Relaxed structures from a DFT study of an O vacancy near the interface of amorphous SiO2 on amorphous InGaZnO4 (model 2)

They can include metastable forms and reference structures, such as a clean host or a free molecule. Learned potentials proposed many of the starting structures, and made any amorphous part.

A periodic cell (Ga20In20O149Si35Zn20), relaxed in r2SCAN:
244
Lattice="11 0 0 0 11 0 0 0 26.7144" pbc="T T T"
In 8.359 5.648 0.004
O 6.974 1.295 0.078
In 0.116 8.937 0.062
O 3.624 9.073 0.148
Zn 9.029 0.999 0.159
O 7.247 3.82 0.449
Zn 10.629 3.422 0.644
O 6.737 6.837 0.689
O 6.903 9.402 0.934
O 9.834 10.43 0.926
Zn 5.914 0.046 1.002
Ga 2.605 10.537 1.109
Zn 2.805 7.57 1.281
O 9.941 7.678 1.336
O 9.443 2.248 1.692
Zn 2.204 2.649 1.716
O 4.074 6.228 1.734
O 1.558 9.169 1.83
O 4.268 0.028 1.872
O 9.009 5.217 2.008
O 1.626 0.869 2.123
O 0.813 4.119 2.11
Zn 10.914 6.242 2.202
In 8.668 9.088 2.205
Zn 10.582 0.732 2.417
In 7.888 3.38 2.514
In 5.839 6.646 2.603
O 3.487 3.335 2.89
O 1.629 6.809 2.946
O 6.584 1.945 3.304
In 2.999 5.277 3.316
O 7.604 7.576 3.422
O 9.023 10.779 3.41
Ga 1.692 8.547 3.645
Ga 4.585 10.296 3.575
O 6.792 5.029 3.682
Ga 8.576 5.889 3.762
O 3.579 8.789 3.804
O 6.39 10.156 3.806
Zn 4.79 2.4 3.939
In 0.119 3.63 4.061
Ga 7.497 0.594 4.174
Zn 1.894 0.746 4.16
O 0.17 1.593 4.282
O 10.288 6.316 4.281
O 9.069 3.876 4.354
O 4.549 6.34 4.462
O 3.829 0.666 4.565
O 0.925 9.956 4.617
Zn 6.96 8.618 5.104
O 1.7 4.651 5.158
Zn 10 10.85 5.187
O 4.574 3.71 5.425
Ga 5.791 5.162 5.375
Ga 3.829 7.784 5.524
O 1.875 7.776 5.582
O 8.452 1.11 5.676
O 8.723 9.176 5.708
O 5.162 9.06 6.031
In 0.365 6.327 6.094
Ga 2.91 3.631 6.212
O 6.74 6.693 6.16
In 8.863 3.106 6.314
O 2.469 1.834 6.522
Ga 1.145 9.451 6.475
O 6.956 4.196 6.61
In 4.175 0.263 6.679
O 5.991 1.143 6.765
O 10.892 3.085 6.911
O 0.022 10.93 6.927
O 9.632 5.36 7.018
O 4.08 6.734 7.091
Ga 0.776 1.536 7.306
O 2.736 9.862 7.314
Ga 7.837 5.729 7.366
O 10.931 8.243 7.449
Ga 9.065 8.743 7.405
Zn 7.702 0.492 7.477
Zn 5.673 7.829 7.567
Zn 6.129 2.78 7.759
O 3.202 4.112 7.966
O 8.175 2.329 8.192
O 1.187 5.989 8.18
O 8.082 7.42 8.307
Zn 10.878 4.452 8.382
Ga 3.12 5.961 8.421
O 8.424 10.068 8.497
O 4.088 0.789 8.9
Zn 3.008 2.434 8.951
O 1.187 1.803 9.107
O 5.362 8.839 9.136
O 7.849 4.997 9.21
Ga 0.74 7.724 9.191
In 3.463 9.751 9.295
O 2.629 7.698 9.575
O 5.994 3.018 9.711
Zn 9.938 10.282 9.68
Ga 8.193 3.204 9.824
Ga 8.707 6.49 9.81
O 4.372 5.885 9.871
O 0.725 9.56 9.887
O 10.132 3.799 10.096
O 10.369 7.062 10.231
O 9.646 1.047 10.303
Ga 0.062 2.16 10.517
Ga 5.025 4.334 10.559
In 6.799 9.019 10.584
O 3.591 3.094 10.78
In 4.921 1.306 10.919
O 6.474 0.004 11.091
Ga 3.661 7.16 11.174
O 7.766 7.099 11.253
O 8.783 9.564 11.284
O 3.524 10.623 11.294
O 8.008 2.713 11.577
Ga 2.14 3.987 11.661
In 1.433 10.305 11.72
In 8.305 0.638 11.865
Zn 10.758 4.647 11.913
O 0.787 1.318 12.036
O 5.218 7.994 11.992
O 2.876 5.752 12.179
O 5.547 4.755 12.289
O 2.529 8.328 12.315
In 9.575 7.966 12.351
Zn 6.869 3.385 12.942
O 10.681 6.314 12.859
In 6.663 6.421 12.897
O 5.55 1.969 13.073
Zn 1.437 6.908 13.154
O 0.068 9.297 13.154
In 4.058 9.524 13.153
O 2.571 3.441 13.391
O 10.337 3.537 13.607
O 7.965 4.773 13.802
O 2.159 10.655 13.838
O 8.546 0.384 13.856
In 0.945 2.162 13.935
O 8.076 7.605 13.921
In 3.686 5.029 14.042
O 5.359 10.597 14.208
Si 0.85 9.93 14.447
Si 5.325 1.17 14.486
O 5.264 6.369 14.493
Si 9.238 4.171 14.638
O 2.245 6.444 14.974
O 10.891 0.113 15.053
O 3.903 1.635 15.137
Si 9.249 10.848 15.164
Si 8.043 8.054 15.48
O 3.864 8.404 15.457
O 1.208 8.806 15.54
O 9.077 9.279 15.518
O 6.402 1.65 15.61
O 8.629 2.983 15.552
O 9.951 5.154 15.742
Si 5.163 7.43 15.728
O 1.515 2.648 15.799
O 6.469 8.344 15.837
Si 2.384 7.763 15.904
Si 3.064 2.564 16.131
O 3.869 4.091 16.129
Si 7.796 1.893 16.381
O 8.698 0.57 16.488
O 8.454 7.009 16.631
O 4.8 6.481 16.983
Si 9.425 5.815 17.126
Si 4.667 4.907 17.348
O 6.147 4.353 17.503
O 2.392 7.621 17.5
O 3.16 2.034 17.643
O 7.608 2.334 17.924
O 8.624 4.785 18.074
O 10.575 6.403 18.104
O 0.755 0.854 18.411
Si 7.375 3.84 18.431
O 3.865 4.723 18.716
Si 2.042 1.831 18.782
Si 2.562 7.974 19.07
O 1.435 3.245 19.265
O 2.981 9.511 19.328
O 9.898 9.834 19.266
Si 10.88 0.113 19.572
Si 10.879 6.633 19.689
O 3.699 7.085 19.772
O 1.182 7.575 19.789
O 2.93 1.116 19.941
O 7.086 3.857 20.006
Si 3.846 5.528 20.134
O 9.946 1.189 20.372
O 0.109 5.198 20.43
O 9.732 7.492 20.457
Si 2.6 10.621 20.459
Si 1.268 4.076 20.642
Si 9.337 9.052 20.619
O 1.004 10.561 20.617
O 5.224 5.437 20.926
O 2.636 4.885 20.982
O 7.753 9.104 20.998
Si 6.437 4.475 21.354
Si 9.44 0.641 21.825
O 1.03 2.965 21.8
O 9.884 10.035 21.849
O 3.284 10.391 21.874
O 7.822 0.572 21.978
O 5.805 3.274 22.226
O 7.502 5.356 22.153
Si 7.319 10.03 22.289
O 5.735 9.858 22.396
O 10.101 1.579 22.954
Si 4.422 10.571 22.985
Si 0.537 2.306 23.188
O 4.814 1.097 23.302
O 8.823 7.37 23.329
O 9.738 4.992 23.41
Si 8.335 5.821 23.456
Si 5.273 2.608 23.575
O 7.96 9.722 23.758
O 1.438 1.215 24.011
O 3.937 3.338 24.188
O 0.575 3.485 24.279
O 1.029 6.004 24.348
O 3.885 9.879 24.333
Si 8.954 8.594 24.386
Si 10.863 4.893 24.54
O 6.451 2.725 24.693
O 7.569 5.548 24.824
O 10.415 9.03 24.832
O 3.327 7.314 24.852
Si 2.167 6.344 25.446
O 5.674 8.382 25.433
Si 4.077 8.664 25.371
Si 1.229 1.238 25.642
Si 3.486 3.469 25.733
O 8.245 8.093 25.796
O 2.846 4.931 25.976
O 10.27 4.879 26.071
O 10.789 1.767 26.161
O 2.357 2.362 26.273
Si 6.373 2.761 26.315
O 1.607 10.789 26.25
Si 6.814 8.208 26.537
O 4.78 3.042 26.648
O 1.432 7.11 26.662

A periodic cell (Ga20In20O149Si35Zn20, charge +1, net moment 1 μB), relaxed in r2SCAN:
244
Lattice="11 0 0 0 11 0 0 0 26.7144" pbc="T T T"
In 8.427 5.715 0.039
In 0.089 8.961 0.025
O 7.006 1.369 0.136
Zn 9.058 1.066 0.184
O 3.61 9.039 0.158
O 7.281 3.884 0.507
Zn 10.732 3.448 0.64
O 6.752 6.852 0.708
O 6.871 9.424 0.906
O 9.821 10.457 0.921
Zn 5.913 0.083 0.959
Ga 2.604 10.495 1.102
Zn 2.772 7.542 1.262
O 9.863 7.703 1.264
O 9.539 2.301 1.75
Zn 2.36 2.558 1.718
O 4.043 6.196 1.715
O 4.271 0.024 1.842
O 1.527 9.148 1.83
O 1.648 0.832 2.144
O 0.987 4.05 2.084
O 9.087 5.258 2.056
In 8.616 9.117 2.181
Zn 10.839 6.392 2.271
Zn 10.611 0.69 2.401
In 7.944 3.405 2.54
In 5.814 6.609 2.587
O 3.542 3.275 2.999
O 1.591 6.79 2.954
In 2.94 5.219 3.237
O 6.641 1.98 3.352
O 7.554 7.595 3.415
O 9.039 10.768 3.414
Ga 4.597 10.269 3.531
Ga 1.697 8.54 3.641
O 6.825 5.031 3.694
Ga 8.572 5.94 3.792
O 3.596 8.746 3.757
O 6.401 10.169 3.794
In 0.158 3.538 3.931
Zn 4.859 2.365 4.04
Ga 7.52 0.594 4.191
Zn 1.928 0.721 4.174
O 0.195 1.544 4.33
O 10.209 6.567 4.327
O 9.173 3.944 4.376
O 4.526 6.252 4.446
O 3.852 0.619 4.557
O 0.945 9.939 4.638
O 1.679 4.599 5.133
Zn 6.939 8.626 5.085
Zn 10.038 10.87 5.177
Ga 5.81 5.152 5.38
Ga 3.823 7.717 5.481
O 4.657 3.628 5.609
O 1.889 7.753 5.574
O 8.515 1.145 5.658
O 8.636 9.279 5.77
O 5.125 9.018 6.003
In 0.378 6.301 6.052
Ga 2.889 3.591 6.205
O 6.751 6.69 6.178
In 8.976 3.116 6.323
O 2.495 1.781 6.525
Ga 1.149 9.425 6.484
In 4.205 0.149 6.646
O 6.019 1.038 6.642
O 7.052 4.206 6.562
O 9.699 5.329 7.012
O 0.006 10.894 6.964
O 10.938 3.039 7.081
O 4.082 6.673 7.065
Ga 7.906 5.723 7.342
O 2.724 9.841 7.342
Zn 7.738 0.455 7.404
Ga 0.824 1.471 7.35
O 10.923 8.24 7.45
Ga 9.08 8.726 7.398
Zn 6.064 2.757 7.484
Zn 5.643 7.787 7.54
O 3.092 4.079 7.975
O 8.155 2.277 8.122
O 1.2 6.045 8.173
O 8.137 7.388 8.312
Zn 10.961 4.479 8.434
Ga 3.097 5.939 8.396
O 8.387 10.026 8.544
O 4.173 0.745 8.891
Zn 3.068 2.364 8.9
O 5.396 8.822 9.101
O 1.296 1.617 9.152
O 8.027 4.937 9.196
Ga 0.753 7.739 9.196
In 3.488 9.736 9.312
O 5.965 3.055 9.499
O 2.641 7.725 9.597
Zn 10.021 10.345 9.608
Ga 7.909 3.118 9.716
Ga 8.752 6.477 9.834
O 4.284 5.856 9.87
O 0.757 9.576 9.878
O 9.629 1.106 10.191
In 7.053 9.172 10.243
O 10.627 3.895 10.285
O 10.402 7.076 10.266
Ga 0.107 2.1 10.461
Ga 5.061 4.335 10.457
O 3.659 3.053 10.758
In 4.92 1.244 10.942
O 6.569 0.064 10.969
Ga 3.611 7.151 11.192
O 7.749 7.205 11.181
O 8.903 9.646 11.255
O 3.533 10.607 11.316
O 8.041 2.777 11.491
Ga 2.313 3.979 11.681
In 1.431 10.293 11.734
In 8.364 0.693 11.828
O 0.76 1.321 12.027
Zn 10.529 4.694 12.025
O 5.108 7.944 12.04
O 5.673 4.765 12.116
O 2.813 5.749 12.223
O 2.468 8.342 12.334
In 9.525 8.005 12.358
In 6.562 6.5 12.804
Zn 6.888 3.417 12.908
O 10.619 6.345 12.915
O 5.571 1.98 13.031
Zn 1.35 6.996 13.184
O 0.058 9.275 13.191
In 4.054 9.487 13.173
O 2.502 3.444 13.416
O 10.345 3.525 13.631
O 8.507 0.446 13.823
O 7.989 4.756 13.79
O 2.106 10.706 13.847
O 8.015 7.58 13.874
In 0.909 2.093 13.962
In 3.479 5.083 14.204
O 5.338 10.625 14.186
Si 5.318 1.199 14.46
O 5.189 6.306 14.472
Si 0.811 9.962 14.471
Si 9.229 4.157 14.666
O 10.825 0.147 15.035
O 2.108 6.503 15.037
O 3.89 1.674 15.097
Si 9.179 10.864 15.131
Si 8.005 8.036 15.434
O 3.832 8.382 15.433
O 9.019 9.282 15.422
O 6.376 1.701 15.589
O 8.649 2.956 15.573
O 1.194 8.896 15.608
Si 5.121 7.384 15.702
O 1.5 2.637 15.802
O 9.948 5.146 15.755
O 6.427 8.297 15.791
Si 2.343 7.823 15.96
Si 3.044 2.535 16.146
O 3.808 4.086 16.172
Si 7.763 1.898 16.39
O 8.608 0.534 16.47
O 8.46 7.026 16.595
O 4.746 6.462 16.971
Si 9.414 5.83 17.127
Si 4.639 4.897 17.381
O 6.121 4.348 17.506
O 2.4 7.686 17.545
O 3.147 1.981 17.643
O 7.591 2.345 17.931
O 8.591 4.811 18.066
O 10.56 6.419 18.105
O 0.742 0.842 18.424
Si 7.357 3.853 18.441
Si 2.027 1.818 18.794
O 3.855 4.71 18.753
Si 2.558 7.985 19.133
O 1.428 3.244 19.255
O 9.891 9.826 19.272
O 2.989 9.51 19.425
Si 10.865 0.108 19.59
Si 10.859 6.63 19.698
O 3.69 7.069 19.803
O 1.168 7.565 19.816
O 2.915 1.127 19.963
O 7.074 3.882 20.015
Si 3.823 5.514 20.176
O 9.924 1.184 20.381
O 0.078 5.184 20.417
O 9.706 7.485 20.458
Si 2.582 10.647 20.517
Si 1.239 4.064 20.639
Si 9.312 9.046 20.62
O 0.984 10.574 20.647
O 2.597 4.879 21.001
O 5.189 5.406 20.981
O 7.723 9.106 20.981
Si 6.429 4.467 21.381
Si 9.419 0.632 21.834
O 0.997 2.946 21.789
O 9.854 10.023 21.854
O 7.8 0.573 21.977
O 3.241 10.483 21.951
O 5.84 3.238 22.245
O 7.474 5.359 22.191
Si 7.281 10.033 22.268
O 5.694 9.873 22.367
O 10.091 1.556 22.97
Si 4.42 10.596 23.026
Si 0.525 2.292 23.187
O 8.825 7.367 23.331
O 4.869 1.092 23.409
O 9.72 4.975 23.416
Si 8.329 5.822 23.481
Si 5.314 2.617 23.618
O 7.907 9.71 23.74
O 1.442 1.214 24.015
O 3.971 3.36 24.204
O 0.573 3.476 24.273
O 1.012 6.002 24.324
Si 8.927 8.609 24.367
O 3.888 9.881 24.365
Si 10.857 4.882 24.532
O 6.484 2.782 24.741
O 3.302 7.309 24.839
O 10.384 9.074 24.807
O 7.598 5.568 24.872
Si 2.138 6.345 25.429
O 5.652 8.339 25.431
Si 4.062 8.644 25.373
Si 1.254 1.239 25.645
Si 3.503 3.492 25.741
O 8.229 8.116 25.785
O 2.812 4.932 25.974
O 10.295 4.878 26.077
O 10.828 1.785 26.187
O 2.409 2.34 26.279
O 1.604 10.781 26.254
Si 6.401 2.836 26.361
Si 6.799 8.208 26.528
O 1.398 7.123 26.639
O 4.8 3.114 26.682

A periodic cell (Ga20In20O149Si35Zn20, charge +2), relaxed in r2SCAN:
244
Lattice="11 0 0 0 11 0 0 0 26.7144" pbc="T T T"
In 0.081 8.997 0
Zn 9.055 1.12 0.185
O 7.008 1.391 0.167
O 3.607 9.071 0.152
O 7.289 3.894 0.498
Zn 10.751 3.487 0.609
O 6.732 6.856 0.679
Zn 5.888 0.079 0.909
O 6.854 9.431 0.883
O 9.812 10.504 0.91
Ga 2.597 10.52 1.1
Zn 2.759 7.579 1.242
O 9.873 7.761 1.266
Zn 2.391 2.569 1.697
O 4.016 6.228 1.698
O 4.263 0.065 1.831
O 9.583 2.352 1.782
O 1.529 9.17 1.833
O 1.025 4.092 2.047
O 9.108 5.299 2.029
In 8.612 9.173 2.145
O 1.64 0.859 2.164
Zn 10.852 6.446 2.236
Zn 10.623 0.701 2.389
In 7.958 3.449 2.537
In 5.791 6.662 2.552
O 3.533 3.291 3.014
O 1.569 6.818 2.996
In 2.919 5.236 3.205
O 6.661 2.037 3.368
O 7.541 7.666 3.351
O 9.063 10.794 3.428
Ga 4.597 10.316 3.518
Ga 1.703 8.579 3.639
O 6.834 5.091 3.652
Ga 8.565 6.037 3.708
In 0.139 3.544 3.84
O 3.606 8.784 3.753
O 6.403 10.233 3.803
Zn 4.872 2.397 4.037
Ga 7.55 0.649 4.177
Zn 1.936 0.764 4.19
O 0.216 1.594 4.406
O 9.188 3.952 4.382
O 4.504 6.28 4.42
O 10.168 6.629 4.357
O 3.864 0.659 4.56
O 0.963 9.972 4.65
Zn 6.946 8.708 5.045
O 1.662 4.6 5.139
Zn 10.057 10.91 5.194
Ga 5.796 5.186 5.32
Ga 3.833 7.749 5.468
O 4.685 3.669 5.608
O 1.91 7.788 5.604
O 8.518 1.166 5.676
O 8.619 9.303 5.832
In 0.428 6.298 6.027
O 6.73 6.837 6.006
O 5.101 9.081 6.017
Ga 2.907 3.619 6.197
In 9.063 3.125 6.337
O 7.129 4.35 6.517
Ga 1.171 9.463 6.493
In 4.249 0.175 6.638
O 2.532 1.812 6.559
O 6.016 1.146 6.703
Ga 8.037 5.927 6.915
O 9.75 5.314 6.964
O 0.014 10.922 6.981
O 4.106 6.684 7.057
O 10.928 3.019 7.34
Zn 7.723 0.465 7.407
Ga 0.881 1.465 7.412
O 10.941 8.263 7.447
Ga 9.108 8.741 7.445
O 2.73 9.934 7.369
Zn 6.162 2.89 7.501
Zn 5.629 7.834 7.526
O 3.109 4.094 7.972
O 8.16 2.309 8.112
O 1.19 6.058 8.231
O 8.179 7.218 8.266
Ga 3.096 5.952 8.384
Zn 10.964 4.519 8.583
O 8.378 10.015 8.584
Zn 3.196 2.351 8.845
O 4.31 0.77 9.009
O 5.425 8.833 9.104
O 1.473 1.475 9.183
Ga 0.777 7.835 9.193
O 6.315 3.675 9.332
In 3.526 9.788 9.323
O 2.646 7.807 9.586
Zn 9.986 10.441 9.649
Ga 8.102 3.066 9.77
Ga 8.857 6.423 9.816
O 9.285 4.618 9.898
O 4.207 5.865 9.898
O 0.736 9.674 9.874
O 9.679 1.306 10.21
O 10.383 7.305 10.248
In 7.024 9.179 10.314
Ga 0.352 1.938 10.53
Ga 5.124 4.403 10.461
O 3.785 3.043 10.717
O 0.727 3.773 10.782
O 6.574 0.095 11.005
O 7.725 7.142 11.084
In 4.839 1.142 11.168
Ga 3.56 7.136 11.195
O 8.893 9.694 11.278
O 3.517 10.503 11.381
O 7.935 2.729 11.551
Ga 2.383 3.928 11.61
In 1.429 10.12 11.79
In 8.374 0.705 11.881
Zn 10.215 4.571 11.915
O 5.08 7.907 12.047
O 0.766 1.122 12.126
O 5.579 4.765 12.188
O 2.739 5.673 12.169
In 9.524 7.984 12.31
O 2.412 8.21 12.355
O 10.528 6.239 12.787
In 6.566 6.492 12.798
Zn 6.816 3.42 12.963
O 5.534 1.969 13.139
Zn 1.262 6.825 13.167
O 0.03 9.179 13.237
O 2.471 3.357 13.331
In 3.997 9.354 13.278
O 10.239 3.449 13.597
O 7.988 4.814 13.683
O 7.993 7.651 13.819
O 8.567 0.489 13.862
O 2.158 10.492 13.906
In 0.841 2.082 13.967
In 3.492 4.995 14.139
O 5.322 10.571 14.139
Si 5.282 1.113 14.536
O 5.171 6.254 14.458
Si 0.814 9.842 14.514
Si 9.156 4.154 14.627
O 10.882 0.082 15.047
O 2.095 6.393 15
O 3.84 1.591 15.129
Si 9.226 10.877 15.162
Si 7.973 8.053 15.399
O 3.788 8.294 15.425
O 8.389 3.029 15.493
O 8.958 9.316 15.463
O 1.122 8.75 15.649
O 6.329 1.508 15.709
O 9.916 5.083 15.733
Si 5.103 7.32 15.697
O 1.471 2.658 15.771
O 6.387 8.265 15.754
Si 2.304 7.698 15.958
Si 3.006 2.506 16.147
O 3.796 4.041 16.139
Si 7.734 1.881 16.412
O 8.743 0.634 16.484
O 8.447 6.999 16.507
O 4.763 6.405 16.971
Si 9.377 5.81 17.091
Si 4.602 4.844 17.378
O 6.06 4.248 17.531
O 2.401 7.563 17.539
O 3.089 1.97 17.644
O 7.616 2.328 17.954
O 8.523 4.824 18.032
O 10.518 6.4 18.073
O 0.693 0.82 18.411
Si 7.334 3.83 18.45
O 3.78 4.695 18.73
Si 1.973 1.794 18.797
Si 2.527 7.941 19.119
O 1.374 3.22 19.251
O 9.83 9.816 19.262
O 2.949 9.475 19.38
Si 10.821 0.083 19.58
Si 10.812 6.613 19.671
O 3.653 7.045 19.823
O 1.123 7.545 19.785
O 2.866 1.093 19.953
O 7.085 3.869 20.026
Si 3.778 5.483 20.166
O 9.906 1.168 20.388
O 0.032 5.169 20.395
O 9.66 7.468 20.432
Si 2.542 10.603 20.488
Si 1.19 4.05 20.628
Si 9.267 9.028 20.611
O 0.946 10.521 20.618
O 5.155 5.358 20.948
O 2.553 4.853 20.995
O 7.682 9.089 20.985
Si 6.416 4.464 21.374
Si 9.394 0.614 21.835
O 0.949 2.936 21.783
O 9.819 10.001 21.849
O 3.208 10.438 21.922
O 7.774 0.563 21.973
O 7.446 5.395 22.163
O 5.853 3.241 22.259
Si 7.249 10.027 22.265
O 5.663 9.874 22.369
O 10.068 1.53 22.981
Si 4.378 10.597 23.001
Si 0.491 2.287 23.183
O 8.826 7.375 23.322
O 4.81 1.103 23.371
O 9.699 4.982 23.393
Si 8.309 5.835 23.452
Si 5.296 2.611 23.612
O 7.873 9.707 23.741
O 1.427 1.224 24.017
O 3.968 3.375 24.207
O 0.544 3.479 24.265
O 0.997 6.012 24.318
Si 8.914 8.621 24.352
O 3.853 9.901 24.357
Si 10.838 4.894 24.506
O 6.46 2.745 24.749
O 7.567 5.57 24.837
O 3.281 7.325 24.849
O 10.364 9.106 24.796
Si 2.117 6.356 25.428
O 5.636 8.36 25.412
Si 4.045 8.665 25.36
Si 1.245 1.259 25.642
Si 3.499 3.512 25.738
O 8.224 8.11 25.775
O 2.793 4.944 25.975
O 10.275 4.9 26.056
O 10.825 1.813 26.195
O 2.411 2.35 26.282
O 1.582 10.802 26.266
Si 6.391 2.845 26.364
Si 6.787 8.215 26.502
O 1.375 7.135 26.642
O 4.793 3.142 26.693
In 8.403 5.72 26.708

A periodic cell (Ga20In20O149Si35Zn20), relaxed in r2SCAN:
244
Lattice="11 0 0 0 11 0 0 0 26.7144" pbc="T T T"
In 8.375 5.677 0.024
O 6.976 1.319 0.095
In 0.098 8.941 0.056
O 3.602 9.066 0.15
Zn 9.026 1.018 0.173
O 7.251 3.842 0.467
Zn 10.643 3.429 0.654
O 6.736 6.85 0.703
O 6.885 9.416 0.93
O 9.82 10.437 0.93
Zn 5.906 0.066 1.001
Ga 2.593 10.525 1.114
Zn 2.784 7.563 1.282
O 9.902 7.679 1.312
O 9.456 2.26 1.715
Zn 2.228 2.626 1.716
O 4.058 6.222 1.729
O 1.532 9.165 1.835
O 4.26 0.023 1.868
O 9.021 5.235 2.032
O 1.625 0.858 2.138
O 0.841 4.097 2.116
Zn 10.878 6.282 2.235
In 8.643 9.094 2.204
Zn 10.582 0.715 2.417
In 7.896 3.395 2.527
In 5.822 6.638 2.606
O 3.501 3.323 2.894
O 1.609 6.804 2.949
O 6.595 1.957 3.315
In 2.978 5.261 3.299
O 7.577 7.589 3.432
O 9.02 10.771 3.421
Ga 4.58 10.289 3.57
O 6.794 5.034 3.7
Ga 1.674 8.547 3.651
Ga 8.564 5.91 3.785
O 3.565 8.783 3.785
O 6.386 10.165 3.805
Zn 4.8 2.397 3.956
In 0.128 3.589 4.044
Ga 7.498 0.598 4.182
Zn 1.902 0.743 4.18
O 0.162 1.564 4.294
O 10.246 6.433 4.302
O 9.096 3.913 4.365
O 4.538 6.328 4.452
O 3.837 0.659 4.566
O 0.919 9.958 4.636
O 1.683 4.64 5.145
Zn 6.94 8.628 5.11
Zn 10.009 10.876 5.193
O 4.564 3.703 5.44
Ga 5.775 5.163 5.392
Ga 3.809 7.769 5.506
O 1.864 7.774 5.577
O 8.464 1.139 5.671
O 8.666 9.246 5.763
O 5.133 9.05 6.013
In 0.353 6.323 6.085
Ga 2.891 3.615 6.208
O 6.729 6.699 6.185
In 8.87 3.135 6.322
O 2.451 1.812 6.494
Ga 1.141 9.454 6.489
O 6.946 4.2 6.62
In 4.178 0.245 6.68
O 5.998 1.126 6.747
O 10.898 3.087 6.925
O 9.616 5.357 7.021
O 0.003 10.928 6.965
O 4.064 6.698 7.065
Ga 0.777 1.536 7.325
O 2.733 9.854 7.322
Ga 7.821 5.731 7.392
O 10.922 8.248 7.449
Ga 9.068 8.742 7.422
Zn 7.719 0.491 7.453
Zn 5.627 7.809 7.551
Zn 6.133 2.76 7.758
O 3.163 4.089 7.964
O 8.174 2.329 8.181
O 1.181 5.995 8.16
O 8.101 7.43 8.338
Zn 10.888 4.461 8.382
Ga 3.11 5.94 8.412
O 8.401 10.063 8.552
O 4.11 0.775 8.891
Zn 3.033 2.415 8.966
O 1.209 1.794 9.119
O 5.388 8.845 9.11
O 7.847 4.997 9.228
Ga 0.754 7.729 9.188
In 3.475 9.742 9.307
O 2.643 7.683 9.553
Zn 10.033 10.37 9.639
O 5.998 3.002 9.706
Ga 8.219 3.188 9.822
Ga 8.735 6.468 9.833
O 4.353 5.852 9.859
O 0.782 9.578 9.856
O 10.14 3.829 10.094
O 10.394 7.064 10.23
O 9.657 1.119 10.256
In 7.041 9.141 10.283
Ga 0.102 2.198 10.536
Ga 5.029 4.316 10.557
O 3.604 3.066 10.794
In 4.958 1.284 10.93
O 6.548 0.014 11.031
Ga 3.64 7.127 11.171
O 7.774 7.192 11.213
O 8.917 9.623 11.249
O 3.545 10.616 11.293
O 8.021 2.731 11.58
Ga 2.137 3.948 11.666
In 1.446 10.281 11.732
In 8.356 0.664 11.862
Zn 10.728 4.635 11.936
O 5.145 7.922 12.024
O 0.759 1.282 12.053
O 2.835 5.722 12.167
O 5.549 4.768 12.276
O 2.488 8.315 12.281
In 9.572 7.983 12.353
In 6.626 6.494 12.839
Zn 6.878 3.42 12.941
O 10.661 6.308 12.857
O 5.596 1.964 13.085
In 4.074 9.472 13.127
Zn 1.418 6.904 13.153
O 0.077 9.273 13.178
O 2.565 3.428 13.401
O 10.326 3.52 13.619
O 7.992 4.829 13.739
O 2.184 10.619 13.837
O 8.578 0.401 13.85
In 0.935 2.145 13.946
O 8.063 7.643 13.9
In 3.689 5.027 14.028
O 5.354 10.581 14.175
Si 5.334 1.146 14.485
O 5.285 6.338 14.503
Si 0.873 9.912 14.456
Si 9.215 4.191 14.618
O 10.921 0.109 15.049
O 2.241 6.436 14.966
O 3.912 1.631 15.124
Si 9.276 10.865 15.161
O 8.515 3.034 15.508
Si 8.039 8.071 15.465
O 3.87 8.379 15.454
O 9.062 9.305 15.528
O 1.218 8.8 15.564
O 6.394 1.564 15.65
O 9.946 5.136 15.743
Si 5.171 7.408 15.727
O 1.518 2.631 15.803
O 6.466 8.339 15.837
Si 2.392 7.747 15.909
Si 3.07 2.554 16.123
O 3.865 4.085 16.122
Si 7.79 1.898 16.378
O 8.768 0.629 16.477
O 8.47 7.02 16.603
O 4.812 6.467 16.989
Si 9.418 5.818 17.116
Si 4.654 4.895 17.349
O 6.121 4.317 17.532
O 2.407 7.601 17.505
O 3.166 2.027 17.638
O 7.629 2.336 17.926
O 8.598 4.807 18.068
O 10.571 6.397 18.098
O 0.757 0.845 18.404
Si 7.374 3.836 18.439
O 3.832 4.724 18.708
Si 2.043 1.824 18.773
Si 2.565 7.963 19.075
O 1.43 3.234 19.263
O 2.983 9.5 19.337
O 9.894 9.83 19.26
Si 10.88 0.108 19.565
Si 10.874 6.626 19.683
O 3.695 7.077 19.79
O 1.178 7.567 19.784
O 2.929 1.109 19.935
O 7.109 3.847 20.021
Si 3.835 5.516 20.133
O 9.948 1.184 20.368
O 0.103 5.19 20.424
O 9.727 7.486 20.451
Si 2.597 10.618 20.459
Si 1.261 4.066 20.639
Si 9.332 9.046 20.612
O 1 10.555 20.612
O 5.219 5.408 20.912
O 2.628 4.873 20.986
O 7.746 9.099 20.989
Si 6.436 4.461 21.358
Si 9.437 0.635 21.817
O 1.021 2.958 21.8
O 9.877 10.028 21.843
O 3.275 10.409 21.882
O 7.817 0.569 21.965
O 5.807 3.258 22.231
O 7.477 5.356 22.175
Si 7.309 10.03 22.275
O 5.725 9.861 22.385
O 10.095 1.569 22.952
Si 4.418 10.573 22.989
Si 0.528 2.3 23.188
O 4.823 1.091 23.333
O 8.813 7.368 23.333
O 9.72 4.986 23.419
Si 8.321 5.821 23.471
Si 5.277 2.607 23.587
O 7.945 9.723 23.747
O 1.431 1.214 24.017
O 3.938 3.339 24.193
O 0.562 3.479 24.278
O 1.013 6.001 24.346
O 3.877 9.873 24.333
Si 8.938 8.6 24.382
Si 10.85 4.887 24.543
O 6.453 2.742 24.707
O 7.57 5.559 24.849
O 10.4 9.039 24.828
O 3.31 7.311 24.85
Si 2.149 6.343 25.445
O 5.656 8.373 25.44
Si 4.06 8.659 25.373
Si 1.226 1.239 25.647
Si 3.483 3.474 25.737
O 8.228 8.108 25.793
O 2.829 4.93 25.976
O 10.268 4.876 26.079
O 10.79 1.773 26.174
O 2.363 2.357 26.277
Si 6.375 2.787 26.329
O 1.595 10.789 26.258
Si 6.8 8.215 26.54
O 4.78 3.065 26.657
O 1.413 7.113 26.658
